Relaxed crystal structures

Zr2Te (Pnma), relaxed in r2SCAN:
{"group": "Pnma", "cell": {"a": 20.027, "b": 3.863, "c": 10.722}, "sites": [["Zr", "4c", 0.0155, 0.25, 0.1088], ["Zr", "4c", 0.1043, 0.25, 0.8534], ["Zr", "4c", 0.1586, 0.25, 0.5424], ["Zr", "4c", 0.276, 0.25, 0.2487], ["Zr", "4c", 0.3544, 0.25, 0.5788], ["Zr", "4c", 0.4673, 0.25, 0.8891], ["Te", "4c", 0.1306, 0.25, 0.2808], ["Te", "4c", 0.2395, 0.25, 0.9636], ["Te", "4c", 0.4271, 0.25, 0.1618]]}

Sc6PdTe2 (Pnma), relaxed in r2SCAN:
{"group": "Pnma", "cell": {"a": 20.314, "b": 3.815, "c": 10.724}, "sites": [["Sc", "4c", 0.0052, 0.25, 0.1117], ["Sc", "4c", 0.1084, 0.25, 0.8087], ["Sc", "4c", 0.1584, 0.25, 0.5308], ["Sc", "4c", 0.2678, 0.25, 0.2385], ["Sc", "4c", 0.363, 0.25, 0.5591], ["Sc", "4c", 0.4747, 0.25, 0.8799], ["Te", "4c", 0.125, 0.25, 0.2663], ["Te", "4c", 0.2349, 0.25, 0.9557], ["Pd", "4c", 0.4238, 0.25, 0.1348]]}

Hf2Te (Pnma), relaxed in r2SCAN:
{"group": "Pnma", "cell": {"a": 19.875, "b": 3.779, "c": 10.61}, "sites": [["Hf", "4c", 0.0184, 0.25, 0.1059], ["Hf", "4c", 0.1029, 0.25, 0.86], ["Hf", "4c", 0.1565, 0.25, 0.5483], ["Hf", "4c", 0.2776, 0.25, 0.2488], ["Hf", "4c", 0.3543, 0.25, 0.5783], ["Hf", "4c", 0.4657, 0.25, 0.893], ["Te", "4c", 0.1326, 0.25, 0.2831], ["Te", "4c", 0.2411, 0.25, 0.9651], ["Te", "4c", 0.4299, 0.25, 0.1669]]}

Ir2OsTe6 (Pnma), relaxed in r2SCAN:
{"group": "Pnma", "cell": {"a": 33.48, "b": 4.05, "c": 6.44}, "sites": [["Ir", "4c", 0.0521, 0.25, 0.0638], ["Ir", "4c", 0.1326, 0.75, 0.5562], ["Os", "4c", 0.21, 0.25, 0.0563], ["Te", "4c", -0.0067, 0.25, 0.7805], ["Te", "4c", 0.0834, 0.25, 0.4437], ["Te", "4c", 0.0934, 0.75, 0.9197], ["Te", "4c", 0.1648, 0.75, 0.1851], ["Te", "4c", 0.1757, 0.25, 0.6894], ["Te", "4c", 0.2456, 0.25, 0.4225]]}

OsTe2 (Pa-3), relaxed in r2SCAN:
{"group": "Pa-3", "cell": {"a": 6.442}, "sites": [["Os", "4a", 0, 0, 0], ["Te", "8c", 0.3729, 0.3729, 0.3729]]}

IrOs2Te6 (Pnma), relaxed in r2SCAN:
{"group": "Pnma", "cell": {"a": 32.806, "b": 4.063, "c": 6.452}, "sites": [["Ir", "4c", 0.0489, 0.25, 0.107], ["Os", "4c", 0.1284, 0.75, 0.6112], ["Os", "4c", 0.2093, 0.25, 0.111], ["Te", "4c", 0.001, 0.25, 0.7759], ["Te", "4c", 0.0822, 0.25, 0.4827], ["Te", "4c", 0.0928, 0.75, 0.9758], ["Te", "4c", 0.1643, 0.75, 0.2452], ["Te", "4c", 0.1733, 0.25, 0.7437], ["Te", "4c", 0.2456, 0.25, 0.4777]]}

OsTe2 (Pnma), relaxed in r2SCAN:
{"group": "Pnma", "cell": {"a": 32.237, "b": 4.077, "c": 6.481}, "sites": [["Os", "4c", 0.0457, 0.25, 0.1509], ["Os", "4c", 0.1258, 0.75, 0.657], ["Os", "4c", 0.2091, 0.25, 0.1557], ["Te", "4c", 0.0065, 0.25, 0.7928], ["Te", "4c", 0.0799, 0.25, 0.5193], ["Te", "4c", 0.0911, 0.75, 0.0242], ["Te", "4c", 0.1634, 0.75, 0.2903], ["Te", "4c", 0.1721, 0.25, 0.7885], ["Te", "4c", 0.2455, 0.25, 0.5216]]}

IrOs2SbTe5 (Pnma), relaxed in r2SCAN:
{"group": "Pnma", "cell": {"a": 32.153, "b": 4.082, "c": 6.485}, "sites": [["Ir", "4c", 0.0451, 0.25, 0.1601], ["Os", "4c", 0.1262, 0.75, 0.6708], ["Os", "4c", 0.2088, 0.25, 0.1691], ["Sb", "4c", 0.0064, 0.25, 0.8023], ["Te", "4c", 0.0784, 0.25, 0.539], ["Te", "4c", 0.0916, 0.75, 0.0361], ["Te", "4c", 0.1632, 0.75, 0.3058], ["Te", "4c", 0.172, 0.25, 0.8015], ["Te", "4c", 0.2456, 0.25, 0.5352]]}

IrOs2Te6 (Pnma), relaxed in r2SCAN:
{"group": "Pnma", "cell": {"a": 65.393, "b": 4.062, "c": 6.438}, "sites": [["Ir", "4c", 0.0266, 0.25, 0.064], ["Ir", "4c", 0.0678, 0.75, 0.5567], ["Os", "4c", 0.1074, 0.25, 0.0569], ["Os", "4c", 0.1482, 0.75, 0.5568], ["Os", "4c", 0.1889, 0.25, 0.0569], ["Os", "4c", 0.2296, 0.75, 0.557], ["Te", "4c", -0.0035, 0.25, 0.7805], ["Te", "4c", 0.0427, 0.25, 0.444], ["Te", "4c", 0.0477, 0.75, 0.9201], ["Te", "4c", 0.0843, 0.75, 0.1856], ["Te", "4c", 0.0898, 0.25, 0.69], ["Te", "4c", 0.1256, 0.25, 0.4226], ["Te", "4c", 0.1301, 0.75, 0.9243], ["Te", "4c", 0.1663, 0.75, 0.1899], ["Te", "4c", 0.1708, 0.25, 0.6901], ["Te", "4c", 0.207, 0.25, 0.4239], ["Te", "4c", 0.2116, 0.75, 0.9239], ["Te", "4c", 0.2477, 0.75, 0.1901]]}

IrOs2Te6 (Pbca), relaxed in r2SCAN:
{"group": "Pbca", "cell": {"a": 19.341, "b": 6.455, "c": 6.455}, "sites": [["Ir", "4a", 0, 0, 0], ["Os", "8c", 0.3332, 0.0004, -0.0014], ["Te", "8c", 0.1246, 0.3691, 0.3669], ["Te", "8c", 0.4553, 0.3697, 0.3705], ["Te", "8c", 0.7901, 0.3698, 0.3719]]}
